Relaxed structures from a DFT study of W substituting for Ir at the Σ3 (112)[1-10] symmetric tilt grain boundary in CsCl-type IrAl

They can include metastable forms and reference structures, such as a clean host or a free molecule. Learned potentials proposed many of the starting structures, and made any amorphous part.

A slab (80 Al, 79 Ir and 1 W atoms), relaxed in r2SCAN with the first 24 atoms held:
160
Lattice="8.4672 5.1851 0 -8.4672 5.1851 0 0 0 36.31" pbc="T T F"
Al -0.002 0.932 17.431
Ir -4.236 3.514 17.407
Ir -0.002 3.514 17.407
Ir 4.231 3.514 17.407
Al -4.236 6.117 17.431
Al -0.002 6.117 17.431
Al 4.231 6.117 17.431
Ir -0.002 8.699 17.407
Ir -2.119 1.817 18.763
Ir 2.114 1.817 18.763
Al -6.353 4.407 18.77
Al -2.119 4.407 18.77
Al 2.114 4.407 18.77
Al 6.348 4.407 18.77
Ir -2.119 7.002 18.763
Ir 2.114 7.002 18.763
Al -0.002 0.924 20.101
Ir -4.236 3.503 20.126
Ir -0.002 3.503 20.126
Ir 4.231 3.503 20.126
Al -4.236 6.109 20.101
Al -0.002 6.109 20.101
Al 4.231 6.109 20.101
Ir -0.002 8.688 20.126
Al -6.342 5.946 6.5
Al 2.101 5.946 6.499
Al -2.12 6.045 6.592
Al 6.347 6.209 6.582
Ir 2.137 3.357 6.676
Ir -2.12 3.482 6.651
Ir 2.092 8.542 6.676
Al -4.255 4.293 7.512
Al 0.016 4.291 7.514
Al 4.252 4.243 7.573
Al -0.027 9.427 7.573
Ir 0.003 1.623 7.668
Ir 4.222 6.811 7.666
Ir -4.224 6.856 7.703
Ir -0.016 6.857 7.704
Al -2.12 7.79 8.746
Al -2.121 2.592 8.917
Al 2.107 2.571 8.943
Ir 6.346 5.123 8.887
Al 2.118 7.757 8.944
Ir -6.361 5.166 8.977
Ir -2.121 5.176 8.987
Ir 2.118 5.166 8.977
Al -0.015 0.868 10.075
Ir -0.004 3.465 10.15
Al -4.233 6.055 10.085
Al -0.009 6.055 10.086
Al 4.241 6.054 10.074
Ir -4.238 3.465 10.15
Ir 4.244 3.464 10.156
Ir -0.02 8.649 10.156
Al 6.346 4.332 11.332
Ir -2.121 1.735 11.367
Ir 2.115 1.734 11.376
Al -6.361 4.324 11.352
Al -2.12 4.331 11.359
Al 2.121 4.324 11.352
Ir -2.121 6.925 11.362
Ir 2.109 6.918 11.377
Ir -0.008 0.027 12.582
Al -4.237 2.616 12.554
Al -0.004 2.616 12.554
Al 4.235 2.614 12.554
Ir -4.24 5.207 12.586
Ir -0.002 5.207 12.587
Ir 4.232 5.212 12.582
Al -0.009 7.799 12.555
Ir -2.12 3.488 13.804
Ir 2.115 3.484 13.799
Al -6.355 6.073 13.804
Al -2.12 6.079 13.791
Al 2.114 6.073 13.804
Al 6.346 6.077 13.801
Ir -2.12 8.673 13.796
Ir 2.11 8.668 13.799
Ir -0.003 1.767 14.998
Al -4.236 4.361 15.019
Al -0.004 4.361 15.019
Al 4.231 4.361 15.017
Ir -4.236 6.952 14.997
Ir -0.005 6.953 14.999
Ir 4.23 6.953 14.998
Al -0.004 9.546 15.017
Ir -6.353 5.23 16.248
Ir -2.12 5.234 16.25
Ir 2.114 5.23 16.249
Ir 6.347 5.23 16.248
Al -2.12 2.633 16.273
Al 2.115 2.631 16.271
Al -2.12 7.818 16.27
Al 2.114 7.817 16.271
Al -2.12 2.621 21.268
Al 2.113 2.626 21.267
Ir -6.354 5.226 21.282
Ir -2.12 5.222 21.27
Ir 2.115 5.226 21.281
Ir 6.348 5.228 21.28
Al -2.12 7.815 21.268
Al 2.116 7.811 21.268
Ir -0.003 1.753 22.538
Al -4.238 4.346 22.511
Al -0.002 4.347 22.511
Al 4.231 4.352 22.517
Ir -4.242 6.94 22.53
Ir 0.001 6.94 22.53
Ir 4.23 6.937 22.538
Al -0.005 9.538 22.517
Ir -2.121 3.471 23.73
Ir 2.111 3.489 23.726
Al -2.12 6.051 23.688
Ir -2.121 8.676 23.72
Ir 2.114 8.673 23.727
Al -6.356 6.073 23.758
Al 2.115 6.073 23.759
Al 6.347 6.066 23.757
Ir -4.234 5.187 24.939
Ir -0.009 5.187 24.939
Ir -0.006 0.007 24.96
Al -4.239 2.597 24.978
Al -0.003 2.598 24.977
Al 4.21 2.61 24.962
Ir 4.231 5.192 24.961
Al 0.015 7.795 24.962
Ir -2.122 6.915 26.052
Ir -2.122 1.718 26.204
Ir 2.11 1.746 26.17
Al -6.339 4.335 26.226
Al -2.121 4.307 26.219
Al 2.097 4.335 26.226
Ir 2.113 6.931 26.171
Al 6.346 4.352 26.278
Al -0.021 0.842 27.432
Ir -4.24 3.437 27.36
Ir -0.004 3.436 27.36
Ir 4.195 3.451 27.364
Al -4.23 6.022 27.403
Al -0.014 6.022 27.402
Al 4.244 6.027 27.433
Ir 0.028 8.637 27.363
Al -2.121 7.622 28.341
Ir -2.122 5.06 28.594
Ir -6.308 5.162 28.61
Ir 2.062 5.164 28.611
Al -2.121 2.528 28.798
Al 2.154 2.563 28.904
Ir 6.341 4.955 28.891
Al 2.071 7.75 28.906
Ir -0.006 1.701 29.683
Ir 4.23 6.888 29.685
Al -4.253 4.307 29.818
Al 0.005 4.306 29.817
Ir -4.024 6.933 29.768
Ir -0.217 6.933 29.769
Al 4.018 4.327 29.91
Al 0.203 9.515 29.913
W -2.12 8.266 30.721

A slab (80 Al and 80 Ir atoms), relaxed in r2SCAN with the first 24 atoms held:
160
Lattice="8.4672 5.1851 0 -8.4672 5.1851 0 0 0 36.31" pbc="T T F"
Al -0.002 0.932 17.431
Ir -4.236 3.514 17.407
Ir -0.002 3.514 17.407
Ir 4.231 3.514 17.407
Al -4.236 6.117 17.431
Al -0.002 6.117 17.431
Al 4.231 6.117 17.431
Ir -0.002 8.699 17.407
Ir -2.119 1.817 18.763
Ir 2.114 1.817 18.763
Al -6.353 4.407 18.77
Al -2.119 4.407 18.77
Al 2.114 4.407 18.77
Al 6.348 4.407 18.77
Ir -2.119 7.002 18.763
Ir 2.114 7.002 18.763
Al -0.002 0.924 20.101
Ir -4.236 3.503 20.126
Ir -0.002 3.503 20.126
Ir 4.231 3.503 20.126
Al -4.236 6.109 20.101
Al -0.002 6.109 20.101
Al 4.231 6.109 20.101
Ir -0.002 8.688 20.126
Al -6.341 5.947 6.5
Al 2.101 5.947 6.499
Al -2.119 6.047 6.591
Al 6.347 6.211 6.582
Ir 2.137 3.359 6.675
Ir -2.119 3.484 6.651
Ir 2.092 8.543 6.675
Al -4.255 4.294 7.511
Al 0.016 4.292 7.513
Al 4.252 4.245 7.573
Al -0.027 9.428 7.572
Ir 0.004 1.624 7.668
Ir 4.222 6.813 7.666
Ir -4.223 6.858 7.703
Ir -0.016 6.859 7.703
Al -2.12 7.792 8.746
Al -2.121 2.593 8.917
Al 2.107 2.573 8.942
Ir 6.346 5.125 8.887
Al 2.118 7.758 8.943
Ir -6.36 5.168 8.977
Ir -2.121 5.178 8.987
Ir 2.118 5.168 8.977
Al -0.015 0.87 10.074
Ir -0.004 3.466 10.15
Al -4.233 6.057 10.085
Al -0.009 6.057 10.085
Al 4.241 6.055 10.074
Ir -4.238 3.466 10.15
Ir 4.244 3.465 10.156
Ir -0.02 8.65 10.156
Al 6.346 4.333 11.332
Ir -2.121 1.736 11.367
Ir 2.115 1.735 11.376
Al -6.361 4.325 11.351
Al -2.12 4.333 11.359
Al 2.121 4.325 11.351
Ir -2.121 6.926 11.362
Ir 2.109 6.92 11.377
Ir -0.008 0.028 12.582
Al -4.237 2.617 12.554
Al -0.004 2.617 12.554
Al 4.235 2.615 12.554
Ir -4.24 5.208 12.586
Ir -0.001 5.209 12.587
Ir 4.233 5.213 12.582
Al -0.009 7.8 12.555
Ir -2.12 3.489 13.804
Ir 2.115 3.485 13.799
Al -6.355 6.074 13.804
Al -2.12 6.08 13.791
Al 2.114 6.074 13.804
Al 6.347 6.078 13.801
Ir -2.12 8.674 13.796
Ir 2.11 8.669 13.799
Ir -0.003 1.768 14.998
Al -4.236 4.362 15.019
Al -0.004 4.362 15.019
Al 4.231 4.361 15.017
Ir -4.236 6.953 14.997
Ir -0.005 6.954 14.999
Ir 4.23 6.954 14.998
Al -0.004 9.546 15.017
Ir -6.353 5.23 16.248
Ir -2.12 5.234 16.249
Ir 2.114 5.23 16.249
Ir 6.347 5.231 16.248
Al -2.119 2.634 16.273
Al 2.115 2.631 16.271
Al -2.12 7.818 16.269
Al 2.114 7.817 16.271
Al -2.12 2.624 21.268
Al 2.114 2.629 21.268
Ir -6.353 5.229 21.28
Ir -2.12 5.222 21.28
Ir 2.114 5.229 21.279
Ir 6.348 5.229 21.279
Al -2.12 7.813 21.266
Al 2.115 7.813 21.269
Ir -0.004 1.757 22.535
Al -4.238 4.351 22.514
Al -0.002 4.351 22.514
Al 4.229 4.354 22.513
Ir -4.239 6.942 22.532
Ir -0.002 6.943 22.532
Ir 4.23 6.942 22.535
Al -0.004 9.539 22.513
Ir -2.121 3.479 23.734
Ir 2.111 3.492 23.725
Al -2.12 6.064 23.72
Ir -2.122 8.676 23.719
Ir 2.114 8.677 23.726
Al -6.353 6.076 23.752
Al 2.112 6.076 23.752
Al 6.347 6.07 23.753
Ir 0 0.009 24.947
Ir -4.236 5.195 24.945
Ir -0.008 5.194 24.945
Ir 4.224 5.195 24.947
Al -4.239 2.603 24.973
Al -0.003 2.604 24.972
Al 4.22 2.609 24.965
Al 0.005 7.794 24.965
Ir -2.122 6.927 26.113
Ir -2.122 1.737 26.177
Ir 2.11 1.751 26.163
Al -6.342 4.344 26.24
Al -2.121 4.32 26.225
Al 2.1 4.345 26.24
Al 6.346 4.34 26.227
Ir 2.113 6.936 26.164
Al -0.001 0.851 27.41
Ir -4.243 3.444 27.354
Ir 0 3.444 27.354
Ir 4.201 3.456 27.355
Al -4.243 6.031 27.41
Al 0 6.031 27.409
Al 4.225 6.036 27.411
Ir 0.022 8.642 27.354
Al -2.123 7.686 28.497
Ir -6.336 5.132 28.647
Ir -2.12 5.068 28.604
Ir 2.095 5.133 28.648
Ir 6.346 5.148 28.607
Al -2.121 2.552 28.804
Al 2.16 2.559 28.84
Al 2.066 7.745 28.842
Ir 0.02 1.696 29.675
Ir -4.134 6.848 29.711
Ir -0.109 6.851 29.707
Ir 4.208 6.88 29.677
Al -4.246 4.269 29.81
Al 0.002 4.271 29.809
Al 4.196 4.304 29.877
Al 0.032 9.489 29.881
Ir -2.118 8.514 30.689

A slab (80 Al, 79 Ir and 1 W atoms), relaxed in r2SCAN with the first 24 atoms held:
160
Lattice="8.4672 5.1851 0 -8.4672 5.1851 0 0 0 36.31" pbc="T T F"
Al -0.002 0.932 17.431
Ir -4.236 3.514 17.407
Ir -0.002 3.514 17.407
Ir 4.231 3.514 17.407
Al -4.236 6.117 17.431
Al -0.002 6.117 17.431
Al 4.231 6.117 17.431
Ir -0.002 8.699 17.407
Ir -2.119 1.817 18.763
Ir 2.114 1.817 18.763
Al -6.353 4.407 18.77
Al -2.119 4.407 18.77
Al 2.114 4.407 18.77
Al 6.348 4.407 18.77
Ir -2.119 7.002 18.763
Ir 2.114 7.002 18.763
Al -0.002 0.924 20.101
Ir -4.236 3.503 20.126
Ir -0.002 3.503 20.126
Ir 4.231 3.503 20.126
Al -4.236 6.109 20.101
Al -0.002 6.109 20.101
Al 4.231 6.109 20.101
Ir -0.002 8.688 20.126
Al -2.114 5.679 6.324
Al 6.346 5.848 6.396
Al -6.299 6.035 6.524
Al 2.064 6.035 6.524
W -2.122 8.284 6.532
Ir -2.118 3.247 6.667
Ir 2.106 3.432 6.654
Ir 2.123 8.617 6.654
Al -4.229 4.319 7.512
Al -0.009 4.316 7.515
Al 4.185 4.39 7.53
Al 0.04 9.571 7.533
Ir -4.101 6.968 7.639
Ir -0.134 6.968 7.641
Ir -0.009 1.679 7.688
Ir 4.236 6.867 7.687
Al 2.123 2.585 8.901
Ir -2.121 5.189 8.939
Ir 6.347 5.158 8.941
Al 2.105 7.77 8.902
Al -2.121 2.575 8.957
Ir -6.328 5.202 8.968
Ir 2.087 5.202 8.967
Al -2.119 7.788 9.036
Al -0.004 0.888 10.07
Al -4.23 6.076 10.066
Al -0.011 6.076 10.067
Al 4.231 6.073 10.07
Ir -4.235 3.49 10.152
Ir -0.005 3.491 10.151
Ir 4.211 3.48 10.163
Ir 0.015 8.665 10.163
Al -2.12 4.342 11.341
Al 6.347 4.348 11.346
Ir -2.12 1.747 11.377
Ir 2.113 1.753 11.367
Al -6.345 4.347 11.354
Al 2.105 4.347 11.354
Ir -2.121 6.927 11.397
Ir 2.113 6.937 11.368
Ir -0.003 0.035 12.579
Al -4.238 2.628 12.554
Al -0.003 2.628 12.554
Al 4.225 2.627 12.563
Ir -4.236 5.223 12.587
Ir -0.006 5.223 12.588
Ir 4.23 5.221 12.578
Al 0.002 7.812 12.562
Ir -2.12 3.493 13.799
Ir 2.112 3.494 13.798
Al -6.354 6.083 13.8
Al -2.12 6.078 13.818
Al 2.114 6.083 13.8
Al 6.347 6.082 13.805
Ir -2.12 8.679 13.799
Ir 2.114 8.678 13.798
Ir -0.003 1.772 14.996
Al -4.236 4.366 15.019
Al -0.003 4.366 15.019
Al 4.23 4.367 15.018
Ir -4.238 6.959 15
Ir -0.003 6.959 15.001
Ir 4.23 6.957 14.996
Al -0.003 9.552 15.018
Ir -6.353 5.233 16.247
Ir 2.114 5.233 16.247
Ir 6.348 5.234 16.248
Al -2.119 2.635 16.272
Al 2.114 2.635 16.273
Ir -2.12 5.233 16.251
Al -2.119 7.821 16.274
Al 2.115 7.82 16.273
Al -2.119 2.627 21.269
Al 2.115 2.627 21.269
Ir -6.353 5.228 21.278
Ir -2.119 5.228 21.278
Ir 2.114 5.228 21.278
Ir 6.348 5.228 21.278
Al -2.119 7.812 21.269
Al 2.114 7.812 21.269
Ir -0.003 1.754 22.534
Al -4.237 4.35 22.512
Al -0.003 4.35 22.512
Al 4.23 4.35 22.512
Ir -4.237 6.939 22.534
Ir -0.003 6.939 22.534
Ir 4.23 6.939 22.534
Al -0.003 9.535 22.512
Ir -2.121 3.487 23.723
Ir 2.112 3.487 23.723
Al -6.354 6.07 23.748
Al -2.12 6.069 23.748
Al 2.114 6.069 23.748
Al 6.347 6.069 23.748
Ir -2.121 8.672 23.723
Ir 2.112 8.672 23.723
Ir -4.238 5.186 24.944
Ir -0.004 5.186 24.944
Ir 4.23 5.186 24.944
Ir 8.463 5.186 24.944
Al -4.237 2.599 24.966
Al -0.003 2.599 24.966
Al 4.23 2.599 24.966
Al -0.003 7.784 24.966
Ir -2.121 1.741 26.157
Ir 2.113 1.74 26.157
Al -6.354 4.328 26.24
Al -2.12 4.328 26.24
Al 2.113 4.328 26.24
Al 6.347 4.328 26.24
Ir -2.121 6.926 26.157
Ir 2.113 6.926 26.157
Al -0.003 0.838 27.388
Ir -4.237 3.435 27.351
Ir -0.004 3.435 27.351
Ir 4.23 3.435 27.351
Al -4.236 6.023 27.388
Al -0.003 6.023 27.388
Al 4.231 6.023 27.388
Ir -0.004 8.62 27.351
Ir -6.35 5.106 28.639
Ir -2.116 5.106 28.639
Ir 2.117 5.106 28.639
Ir 6.351 5.106 28.639
Al -2.119 2.563 28.804
Al 2.115 2.563 28.804
Al -2.119 7.748 28.804
Al 2.115 7.748 28.804
Ir 0 1.633 29.659
Ir -4.234 6.818 29.659
Ir -0.001 6.818 29.659
Ir 4.233 6.818 29.659
Al -4.233 4.229 29.812
Al 0.001 4.229 29.812
Al 4.234 4.229 29.812
Al 0.001 9.414 29.812

A slab (80 Al, 79 Ir and 1 W atoms, net moment 1.4 μB), relaxed in r2SCAN with the first 24 atoms held:
160
Lattice="8.4672 5.1851 0 -8.4672 5.1851 0 0 0 36.31" pbc="T T F"
Al -0.002 0.932 17.431
Ir -4.236 3.514 17.407
Ir -0.002 3.514 17.407
Ir 4.231 3.514 17.407
Al -4.236 6.117 17.431
Al -0.002 6.117 17.431
Al 4.231 6.117 17.431
Ir -0.002 8.699 17.407
Ir -2.119 1.817 18.763
Ir 2.114 1.817 18.763
Al -6.353 4.407 18.77
Al -2.119 4.407 18.77
Al 2.114 4.407 18.77
Al 6.348 4.407 18.77
Ir -2.119 7.002 18.763
Ir 2.114 7.002 18.763
Al -0.002 0.924 20.101
Ir -4.236 3.503 20.126
Ir -0.002 3.503 20.126
Ir 4.231 3.503 20.126
Al -4.236 6.109 20.101
Al -0.002 6.109 20.101
Al 4.231 6.109 20.101
Ir -0.002 8.688 20.126
Al -6.342 5.949 6.5
Al 2.101 5.949 6.499
Al -2.12 6.049 6.592
Al 6.347 6.213 6.582
Ir 2.137 3.361 6.676
Ir -2.12 3.486 6.652
Ir 2.091 8.545 6.676
Al -4.255 4.296 7.512
Al 0.015 4.294 7.514
Al 4.252 4.247 7.573
Al -0.028 9.43 7.573
Ir 0.003 1.626 7.668
Ir 4.222 6.815 7.667
Ir -4.224 6.86 7.704
Ir -0.016 6.861 7.704
Al -2.12 7.794 8.747
Al -2.121 2.595 8.918
Al 2.107 2.574 8.943
Ir 6.346 5.127 8.887
Al 2.118 7.76 8.944
Ir -6.361 5.169 8.978
Ir -2.121 5.179 8.987
Ir 2.118 5.17 8.978
Al -0.015 0.871 10.075
Al -4.233 6.058 10.085
Al -0.009 6.058 10.086
Al 4.241 6.057 10.074
Ir -4.238 3.468 10.151
Ir -0.004 3.468 10.15
Ir 4.244 3.467 10.156
Ir -0.021 8.652 10.156
Al 6.346 4.335 11.332
Ir -2.121 1.737 11.368
Ir 2.115 1.736 11.377
Al -6.361 4.326 11.352
Al -2.12 4.334 11.359
Al 2.121 4.327 11.352
Ir -2.121 6.928 11.362
Ir 2.109 6.921 11.377
Ir -0.008 0.029 12.582
Al -4.237 2.618 12.554
Al -0.004 2.618 12.554
Al 4.235 2.616 12.554
Ir -4.24 5.209 12.586
Ir -0.002 5.21 12.587
Ir 4.232 5.214 12.582
Al -0.009 7.801 12.555
Ir -2.12 3.49 13.805
Ir 2.115 3.486 13.799
Al -6.355 6.074 13.804
Al -2.12 6.081 13.791
Al 2.114 6.075 13.804
Al 6.346 6.079 13.801
Ir -2.12 8.675 13.796
Ir 2.11 8.67 13.799
Ir -0.003 1.769 14.998
Al -4.236 4.363 15.019
Al -0.004 4.363 15.019
Al 4.231 4.362 15.017
Ir -4.236 6.954 14.997
Ir -0.005 6.954 14.999
Ir 4.23 6.954 14.998
Al -0.004 9.547 15.017
Ir -6.353 5.231 16.248
Ir -2.12 5.234 16.25
Ir 2.114 5.23 16.249
Ir 6.347 5.231 16.248
Al -2.12 2.634 16.273
Al 2.115 2.632 16.271
Al -2.119 7.818 16.27
Al 2.114 7.817 16.271
Al -2.12 2.622 21.268
Al 2.113 2.626 21.268
Ir -6.354 5.226 21.282
Ir -2.12 5.222 21.27
Ir 2.115 5.226 21.282
Ir 6.348 5.228 21.279
Al -2.12 7.815 21.268
Al 2.116 7.811 21.268
Ir -0.003 1.753 22.537
Al -4.238 4.346 22.511
Al -0.003 4.347 22.511
Al 4.232 4.352 22.517
Ir -4.242 6.939 22.531
Ir 0.001 6.94 22.53
Ir 4.23 6.937 22.538
Al -0.005 9.537 22.517
Ir -2.121 3.471 23.729
Ir 2.111 3.488 23.727
Al -2.12 6.051 23.689
Ir -2.121 8.676 23.72
Ir 2.114 8.672 23.727
Al -6.356 6.072 23.758
Al 2.115 6.072 23.758
Al 6.347 6.066 23.757
Ir -4.233 5.186 24.939
Ir -0.009 5.186 24.94
Ir -0.006 0.007 24.96
Al -4.239 2.597 24.977
Al -0.003 2.597 24.977
Al 4.211 2.609 24.963
Ir 4.231 5.192 24.96
Al 0.015 7.794 24.962
Ir -2.122 6.913 26.053
Ir -2.121 1.718 26.202
Ir 2.111 1.745 26.17
Al -6.34 4.334 26.226
Al -2.121 4.307 26.221
Al 2.098 4.334 26.227
Ir 2.112 6.93 26.171
Al 6.346 4.353 26.282
Al -0.023 0.839 27.431
Ir -4.241 3.435 27.359
Ir -0.002 3.434 27.359
Ir 4.198 3.449 27.364
Al -4.23 6.021 27.406
Al -0.013 6.021 27.405
Al 4.246 6.024 27.432
Ir 0.025 8.635 27.363
Al -2.121 7.618 28.345
Ir -2.122 5.057 28.598
Ir -6.309 5.159 28.61
Ir 2.063 5.161 28.611
Al -2.121 2.53 28.798
Al 2.153 2.559 28.898
Ir 6.341 4.954 28.901
Al 2.071 7.746 28.899
Ir -0.008 1.694 29.681
Ir 4.232 6.882 29.683
Al -4.254 4.299 29.816
Al 0.006 4.298 29.815
Ir -4.029 6.927 29.778
Ir -0.211 6.927 29.779
Al 4.02 4.319 29.906
Al 0.203 9.507 29.911
W -2.12 8.252 30.731
